Relaxed structures: amorphous In42Sn24Al22Zn12 oxide

A learned potential made each cell by melting and quenching, and DFT then relaxed it at 0 K.

A cell of the glass, with its volume free (Al8In16O59Sn9Zn5), relaxed in r2SCAN+rVV10:
97
Lattice="10.7361 0 0 0 10.7361 0 0 0 10.7361" pbc="T T T"
O 5.233 6.886 0.012
Zn 1.587 3.215 0.097
O 6.219 4.447 0.114
Sn 9.474 1.396 0.177
O 0.46 4.987 0.181
O 0.483 7.792 0.261
In 1.079 9.94 0.315
O 3.1 10.225 0.416
O 5.28 1.937 0.518
Zn 6.622 0.405 0.639
In 4.471 8.639 0.586
In 4.2 5.181 0.654
O 9.087 3.295 0.759
O 2.703 6.696 0.933
O 0.675 1.378 1.099
O 8.952 8.195 1.603
O 8.349 0.687 1.677
O 2.832 3.599 1.659
Zn 6.956 5.382 1.685
O 6.115 9.632 1.725
In 10.079 6.414 1.788
Al 7.44 8.585 2.349
Al 9.556 3.734 2.362
In 4.72 2.602 2.474
O 6.588 7.103 2.545
O 0.287 4.612 2.616
O 5.181 4.668 2.577
O 1.141 9.604 2.615
O 8.565 5.164 2.713
In 2.101 7.652 2.717
O 4.025 8.352 2.82
Al 1.929 4.293 3.048
In 1.38 1.029 3.1
O 3.435 1.054 3.133
O 6.153 1.314 3.387
In 4.83 10.298 3.377
O 0.207 7.279 3.52
Sn 8.141 0.945 3.633
O 8.985 2.779 3.688
O 8.154 9.51 3.736
O 2.712 5.735 3.754
In 5.072 6.477 3.762
O 10.241 0.45 3.903
Sn 10.279 9.067 4.146
O 1.561 3.055 4.252
In 8.415 4.511 4.779
O 6.73 5.747 4.951
O 5.583 9.487 5.073
O 8.195 0.676 5.621
O 4.281 7.088 5.585
O 9.061 7.926 5.554
O 10.233 4.748 5.801
Zn 10.274 0.798 5.91
Al 0.894 3.54 5.857
In 2.667 5.93 5.895
In 7.483 9.302 5.908
O 0.409 9.768 5.869
O 7.324 3.358 6.207
O 4.405 4.217 6.204
O 1.067 7.188 6.346
Al 4.592 8.659 6.289
O 0.917 1.994 6.6
Sn 6.254 4.992 6.704
O 3.206 9.546 6.723
Sn 9.884 6.618 6.922
O 1.967 4.369 7.017
O 5.925 8.357 7.371
Sn 1.481 8.937 7.444
O 7.944 6.06 7.543
In 7.78 1.828 7.557
O 7.516 10.389 7.826
O 9.748 1.15 7.867
Sn 3.708 3.764 8.071
O 10.143 8.318 8.211
Al 0.826 1.541 8.312
Zn 9.448 10.095 8.312
O 5.254 5.32 8.364
O 10.662 5.673 8.55
O 5.267 2.481 8.676
Al 6.437 9.329 8.705
O 1.252 10.555 8.746
O 2.412 7.717 8.789
O 2.544 2.176 8.932
O 7.883 3.648 8.92
In 6.779 6.233 9.487
O 0.018 2.614 9.599
Sn 9.581 4.408 9.725
O 2.912 4.707 9.728
O 7.356 8.273 9.701
In 3.973 0.913 9.79
O 5.333 10.097 9.787
Sn 1.565 6.36 9.907
O 7.6 1.418 9.967
Al 6.487 2.903 10.003
In 9.28 8.108 10.247
O 9.823 10.242 10.33
O 8.649 6.001 10.632

A cell of the glass, with its volume free (Al9In17O63Sn10Zn4), relaxed in r2SCAN+rVV10:
103
Lattice="10.8564 0 0 0 10.8564 0 0 0 10.8564" pbc="T T T"
O 2.749 1.762 0.1
Al 5.506 8.888 0.134
O 4.553 4.324 0.183
O 1.604 8.088 0.301
O 7.205 9.18 0.411
In 1.125 5.93 0.555
O 9.934 9.53 0.646
In 8.71 7.601 0.704
In 4.434 0.83 0.872
O 5.217 7.156 0.894
O 10.273 2.625 1.146
O 10.001 5.783 1.055
O 1.994 3.915 1.23
O 7.512 3.965 1.262
O 4.388 9.598 1.393
In 8.143 10.681 1.514
In 1.252 1.934 1.641
O 6.431 0.964 1.658
Sn 0.73 9.238 1.724
O 2.829 6.188 1.934
O 1.772 0.001 2.115
O 4.516 2.512 2.194
Sn 3.736 4.371 2.235
Sn 3.775 7.892 2.215
In 9.433 4.177 2.394
Sn 6.538 2.768 2.572
O 7.846 7.648 2.587
O 5.578 4.859 2.915
O 10.626 8.009 2.938
O 2.158 8.576 3.139
O 8.478 2.411 3.174
O 9.07 10.531 3.371
Sn 6.618 6.428 3.624
O 0.423 1.583 3.709
O 4.963 7.675 3.757
O 8.243 5.249 3.938
Al 9.52 1.296 3.993
O 2.796 4.123 4.002
In 8.946 8.526 4.31
In 2.199 10.508 4.307
O 10.656 4.066 4.424
Al 0.908 7.758 4.404
O 3.04 1.505 4.454
O 6.165 2.53 4.514
Sn 1.427 2.798 4.998
O 7.009 7.826 5.095
Al 5.412 8.841 5.109
O 0.67 9.422 5.144
O 6.1 10.477 5.11
O 2.266 6.937 5.22
O 10.316 7.04 5.203
O 3.655 9.413 5.38
In 4.796 1.209 5.457
O 5.671 5.422 5.502
Sn 9.489 5.301 5.591
O 9.34 1.272 5.743
Al 6.365 3.777 5.707
In 3.509 5.12 5.672
Zn 7.635 0.019 6.186
O 7.94 4.1 6.346
O 8.895 9.398 6.282
O 1.317 1.168 6.495
O 2.099 3.823 6.54
Al 3.13 7.854 6.466
In 10.624 10.607 6.642
O 5.11 3.138 6.733
O 5.005 8.054 6.743
In 6.407 6.563 7.145
O 8.444 6.776 7.147
O 10.353 4.634 7.305
In 9.039 2.705 7.442
O 4.439 0.694 7.518
O 3.287 6.234 7.454
O 7.379 1.353 7.587
O 2.478 8.874 7.783
Al 8.626 8.454 7.969
In 1.49 5.097 8.085
Al 4.802 2.295 8.217
In 4.533 9.614 8.159
O 7.129 9.502 8.254
O 10.216 9.309 8.402
O 10.334 1.48 8.545
In 1.662 1.605 8.561
O 3.329 2.953 8.791
Zn 9.354 5.776 8.761
O 5.985 5.507 8.947
O 0.451 6.684 9.096
Sn 1.116 8.601 9.205
Sn 7.012 0.398 9.304
O 8.645 3.94 9.28
O 8.594 7.39 9.542
O 5.894 2.177 9.613
O 1.042 3.516 9.576
O 4.635 8.108 9.578
O 1.294 10.587 9.692
Zn 10.148 10.817 9.865
O 2.616 5.45 9.975
O 5.253 10.526 10.037
Sn 4.466 6.177 10.065
Zn 10.083 2.994 10.17
In 6.768 3.962 10.223
Al 2.781 3.546 10.394
O 8.507 0.824 10.506

A cell of the glass, with its volume free (Al9In17O62Sn9Zn5), relaxed in r2SCAN+rVV10:
102
Lattice="10.8568 0 0 0 10.8568 0 0 0 10.8568" pbc="T T T"
Al 3.589 0.752 0.217
O 1.628 1.001 0.254
O 10.289 3.103 0.331
O 5.296 10.796 0.395
O 0.722 5.996 0.639
Sn 5.586 6.368 0.64
Al 3.729 3.788 0.73
Al 4.495 9.139 0.885
O 3.855 7.377 0.987
Al 1.416 9.93 1.234
O 7.894 10.624 1.234
O 9.236 7.744 1.302
O 3.132 10.165 1.334
O 3.974 2.157 1.407
O 10.7 10.754 1.479
Sn 0.282 1.874 1.759
O 8.118 4.257 1.897
In 2.277 6.434 1.971
O 3.595 4.774 2.187
In 6.108 0.254 2.338
O 1.243 8.471 2.297
O 6.622 6.627 2.403
O 5.388 9.113 2.427
In 9.302 9.603 2.387
O 1.093 3.59 2.626
In 8.73 6.143 2.597
O 1.724 1.079 3.131
In 3.036 2.784 3.148
O 9.715 1.818 3.302
O 6.616 1.97 3.294
Sn 8.243 3.116 3.541
Sn 6.498 8.163 3.712
O 7.735 9.753 3.8
O 1.423 6.34 3.864
O 9.588 7.56 3.931
O 9.317 4.75 4.242
Sn 0.745 8.254 4.189
O 10.668 10.081 4.216
O 4.93 0.241 4.381
In 0.497 4.576 4.401
O 4.167 3.096 4.8
Sn 0.989 0.79 4.951
O 2.595 8.69 5.043
O 7.376 6.864 5.068
Zn 8.934 10.727 5.163
Sn 5.763 1.885 5.257
O 7.181 3.406 5.255
O 5.39 8.596 5.305
Al 3.886 9.938 5.327
O 1.235 2.853 5.497
Al 9.092 7.392 5.68
O 3.858 5.963 5.768
O 2.69 0.379 5.86
O 7.302 0.611 6.101
O 0.061 7.901 6.094
O 10.3 0.874 6.209
In 3.038 4.081 6.22
In 5.698 6.456 6.337
O 1.209 5.302 6.367
O 8.539 9.002 6.434
In 2.261 7.159 6.504
Zn 8.09 4.463 6.557
Sn 6.577 9.648 6.799
O 9.057 6.16 7.029
O 4.582 9.991 7.051
O 5.169 2.034 7.199
In 0.041 2.601 7.324
O 8.989 3.157 7.649
O 6.53 5.081 7.726
O 6.279 7.865 7.824
In 3.485 0.68 7.925
Zn 10.843 5.723 7.912
In 10.115 9.326 7.86
O 1.158 10.029 8.118
In 7.97 1.417 8.2
O 3.49 4.158 8.181
O 1.699 1.801 8.268
O 3.05 7.682 8.329
O 6.836 10.544 8.584
O 0.434 7.477 8.72
In 5.401 3.507 8.803
O 0.758 4.086 8.796
In 7.8 6.609 8.751
Zn 4.66 8.645 8.81
O 9.615 0.325 8.931
Al 1.939 8.824 9.128
Al 2.393 3.186 9.172
Zn 0.592 0.547 9.531
O 8.832 8.365 9.469
O 3.354 10.036 9.579
O 3.829 2.011 9.681
O 7.113 2.663 9.687
O 9.72 5.483 9.882
In 7.316 9.747 10.391
Al 0.454 4.47 10.558
O 7.279 5.855 10.593
Sn 10.423 7.413 10.574
O 5.732 8.272 10.552
In 8.344 3.957 10.69
O 4.933 4.644 10.654
O 1 8.926 10.658
O 2.158 3.841 10.8

A cell of the glass, with its volume free (Al8In16O61Sn10Zn5), relaxed in r2SCAN+rVV10:
100
Lattice="10.9369 0 0 0 10.9369 0 0 0 10.9369" pbc="T T T"
O 1.176 7.037 0.568
O 8.787 7.503 0.605
In 2.611 9.268 0.613
O 5.697 5.373 0.699
O 8.602 4.362 1.075
In 10.373 5.924 1.13
In 2.348 3.906 1.296
O 1.02 10.76 1.321
O 0.302 3.954 1.436
O 8.553 1.503 1.547
O 6.13 2.562 1.602
Al 4.797 1.154 1.655
In 9.92 10.829 1.84
O 6.289 8.359 1.888
O 3.697 10.644 2.002
Sn 6.754 4.422 2.133
O 3.419 2.266 2.162
O 3.408 8.11 2.232
Sn 9.709 3.181 2.485
Sn 8.186 7.771 2.527
O 6.017 0.348 2.743
Zn 2.083 0.82 2.707
Al 7.338 1.502 2.924
O 10.098 7.005 2.883
O 7.535 5.98 3.039
Sn 4.882 9.347 3.035
O 8.792 9.606 3
O 2.722 4.811 3.067
O 10.699 1.514 3.163
O 7.855 3.154 3.494
Zn 4.015 3.496 3.747
O 5.472 4.734 3.662
In 2.986 6.727 3.654
O 10.211 4.199 4.211
O 8.377 0.778 4.306
O 4.869 7.411 4.453
O 2.086 0.96 4.613
O 7.656 7.913 4.554
Al 10.174 0.888 4.74
In 10.367 6.212 4.737
Sn 6.401 6.12 4.845
Sn 7.793 9.867 4.839
O 3.23 9.401 4.895
O 5.791 9.942 4.873
O 1.514 6.608 5.107
O 0.01 10.294 5.143
O 4.549 2.56 5.301
Al 1.801 10.303 5.526
O 8.102 5.541 5.687
In 8.869 3.593 5.767
O 10.004 1.828 6.194
Sn 2.888 2.066 6.187
Sn 4.732 8.786 6.151
O 10.001 7.387 6.378
O 5.48 5.091 6.551
O 7.433 2.425 6.661
O 1.435 3.326 6.697
Al 1.916 7.202 6.702
O 8.381 10.062 6.701
O 1.496 8.911 6.869
O 2.042 0.415 7.025
O 3.65 7.239 6.965
O 6.241 7.567 6.964
In 10.339 9.319 7.066
In 5.662 3.118 7.251
Zn 0.494 1.627 7.522
In 8.403 6.674 7.484
O 9.556 4.547 7.628
Al 5.058 6.383 7.649
In 8.512 1.038 7.801
O 4.498 9.921 7.805
O 3.918 2.328 7.927
O 1.355 6.266 8.095
O 10.405 0.098 8.295
In 0.574 4.275 8.374
Zn 2.611 9.997 8.387
O 6.813 0.585 8.868
O 9.749 8.123 8.936
O 7.51 6.146 9.242
O 4.748 6.069 9.314
O 0.949 2.385 9.355
O 6.212 3.523 9.48
Sn 5.507 10.208 9.547
Zn 2.976 2.103 9.58
O 8.836 2.349 9.572
In 8.526 4.394 9.61
Sn 0.551 7.257 9.636
O 1.427 9.053 9.712
O 7.042 8.91 9.915
O 2.651 0.263 10.027
O 10.503 5.431 9.974
In 0.496 0.247 10.123
Al 4.989 4.574 10.201
Al 8.754 8.766 10.285
O 3.44 3.786 10.524
O 4.41 8.799 10.481
In 7.104 1.835 10.616
In 5.941 7.318 10.803
O 9.591 10.211 10.83
O 5.297 0.735 10.934

A cell of the glass, with its volume free (Al9In17O62Sn9Zn5), relaxed in r2SCAN+rVV10:
102
Lattice="10.8118 0 0 0 10.8118 0 0 0 10.8118" pbc="T T T"
O 7.612 1.67 0.058
O 1.232 8.847 0.117
O 5.524 9.601 0.373
In 5.163 6.008 0.522
O 2.722 0.013 0.626
O 9.158 8.027 0.574
O 6.453 4.339 0.905
Sn 4.649 0.478 1.075
O 3.24 5.35 1.121
O 4.148 2.58 1.226
O 1.345 3.103 1.187
In 7.08 8.398 1.18
O 9.902 1.668 1.303
Sn 8.429 4.647 1.562
O 0.76 6.125 1.708
Al 1.718 9.65 1.794
Sn 8.063 1.035 1.94
Al 0.685 1.696 2.035
O 6.108 1.265 2.224
O 5.531 7.347 2.26
O 2.908 8.383 2.255
O 8.016 6.396 2.39
In 10.002 7.397 2.357
O 7.722 9.879 2.414
O 7.915 3.118 2.711
In 5.686 3.217 2.67
O 0.26 9.103 2.669
O 1.589 0.405 2.768
Zn 0.96 4.226 2.766
In 2.554 6.4 2.909
O 4.453 10.501 3.136
O 9.905 4.676 3.353
Sn 4.461 8.6 3.565
O 0.5 2.363 3.693
O 5.199 4.935 3.682
O 8.78 0.847 3.786
In 6.678 6.366 4.032
O 2.28 4.692 4.161
O 9.023 8.141 4.157
In 9.363 2.779 4.259
O 0.924 6.96 4.43
Al 1.632 1.126 4.548
Sn 8.045 9.859 4.497
O 3.212 1.89 4.632
O 3.731 7.064 4.571
O 6.219 8.343 4.683
In 0.151 8.913 4.803
O 5.823 2.633 4.897
In 4.811 0.657 5.056
In 3.984 3.776 5.059
In 10.167 5.766 5.146
O 1.721 10.214 5.211
O 8.034 5.826 5.559
O 6.776 0.035 5.651
Zn 2.338 6.205 5.669
O 9.656 10.257 5.804
O 4.318 9.515 5.93
O 1.021 1.859 6.215
O 8.968 2.531 6.223
O 10.117 7.459 6.502
Al 5.733 8.59 6.544
In 6.956 2.005 6.668
O 7.532 8.492 6.793
O 3.2 4.594 6.855
O 0.08 4.817 6.93
Al 8.431 7.008 6.858
In 2.493 9.341 6.948
Sn 10.241 0.929 7.021
O 4.981 1.401 7.172
O 2.253 7.222 7.399
O 5.147 7.177 7.505
In 1.456 3.374 7.727
Zn 9.047 4.126 7.904
Zn 0.367 6.589 7.874
O 0.845 10.404 7.931
O 8.521 0.498 8.113
Al 7.845 9.678 8.095
O 7.335 3.234 8.315
Sn 3.767 5.936 8.313
O 8.515 6.018 8.282
O 6.031 9.767 8.257
Al 4.87 0.315 8.508
O 10.381 2.533 8.486
O 3.404 10.14 8.698
O 8.815 8.707 9.139
O 2.247 2.138 9.376
O 2.026 4.963 9.357
O 4.594 4.453 9.642
O 10.716 7.138 9.614
Zn 5.248 8.449 9.571
Sn 1.779 0.108 9.673
Al 8.709 6.803 9.885
O 5.052 1.238 9.971
In 9.401 1.543 9.966
In 6.175 3.019 9.977
O 3.792 7.151 9.961
Al 10.31 8.875 10.21
O 10.611 10.695 10.282
O 6.78 7.086 10.352
O 9.126 5.146 10.668
In 1.71 6.748 10.72
Sn 2.888 3.582 10.788

A cell of the glass, with its volume free (Al9In17O63Sn10Zn4), relaxed in r2SCAN+rVV10:
103
Lattice="10.8169 0 0 0 10.8169 0 0 0 10.8169" pbc="T T T"
Al 9.329 2.888 0.114
O 9.605 4.607 0.11
O 7.532 7.949 0.141
O 10.208 7.156 0.227
In 3.973 1.393 0.276
O 7.594 2.652 0.416
In 9.189 9.227 0.393
Sn 6.089 4.119 0.468
O 2.458 7.645 0.879
O 4.427 5.206 1.039
O 2.886 10.549 1.034
O 5.168 8.35 1.09
Sn 0.211 5.578 1.217
Sn 1.09 0.929 1.434
O 10.243 2.124 1.425
O 2.473 2.374 1.389
O 0.225 9.718 1.465
O 7.256 5.435 1.636
O 5.241 2.814 1.838
In 6.671 7.419 2.373
In 3.458 3.824 2.501
O 1.817 5.149 2.452
O 8.73 8.735 2.509
In 4.362 9.548 2.543
O 9.993 4.67 2.839
O 0.303 7.113 2.847
Al 10.452 8.7 2.81
In 2.444 7.233 2.882
Al 8.249 4.961 3.044
In 6.367 1.821 3.316
O 4.501 7.188 3.302
O 4.716 0.519 3.41
O 8.192 0.758 3.392
O 0.792 1.007 3.463
In 9.66 2.246 3.591
O 2.521 9.285 3.567
O 7.759 3.426 3.717
O 6.237 8.959 3.698
O 7.884 6.345 4.047
In 8.025 9.734 4.333
Al 1.451 10.43 4.346
O 2.813 3.497 4.436
In 0.824 5.002 4.402
O 10.781 9.42 4.401
O 5.013 4.904 4.893
O 2.249 6.565 4.866
O 10.802 3.218 5.147
O 5.382 2.311 5.157
Sn 4.441 6.757 5.231
Zn 0.712 7.836 5.274
In 4.597 0.258 5.497
Zn 1.661 2.251 5.452
O 2.375 0.392 5.652
Zn 6.992 3.509 5.735
Al 4.174 3.579 5.729
O 10.433 6.271 5.787
O 6.69 10.607 5.909
Sn 8.37 6.476 6.001
O 8.435 2.098 6.078
O 8.494 8.498 6.104
O 4.324 8.859 6.181
O 6.32 6.835 6.476
Zn 6.263 8.826 6.713
O 8.236 4.657 6.751
Al 7.695 0.802 6.941
O 2.787 3.202 6.921
O 1.251 8.378 7.009
O 3.694 6.38 7.059
In 9.857 3.248 7.159
O 5.419 3.706 7.242
O 4.469 0.928 7.495
O 0.481 1.432 7.532
O 9.007 10.615 7.466
Sn 3.127 8.197 7.764
In 2.423 0.769 7.886
Al 8.797 8.886 7.941
O 0.499 4.618 7.973
In 0.316 6.707 7.971
In 5.477 5.646 8.068
Al 5.353 2.252 8.226
O 9.046 7.035 8.171
O 6.954 1.467 8.384
O 7.049 9.03 8.491
Sn 2.164 3.868 8.791
O 2.921 9.824 8.911
Sn 10.124 0.535 8.982
O 9.582 2.477 9.229
O 3.839 4.876 9.208
O 1.945 7.273 9.22
O 10.126 9.229 9.224
O 4.653 7.555 9.29
O 2.772 2.121 9.453
O 6.728 5.229 9.7
O 5.403 2.56 9.993
In 8.502 6.224 10.141
Al 7.041 1.252 10.176
Sn 5.92 8.908 10.159
O 0.835 0.405 10.27
O 8.545 0.264 10.408
Sn 3.262 6.253 10.537
In 1.631 9.197 10.522
O 1.622 4.95 10.598
O 5.76 0.058 10.665
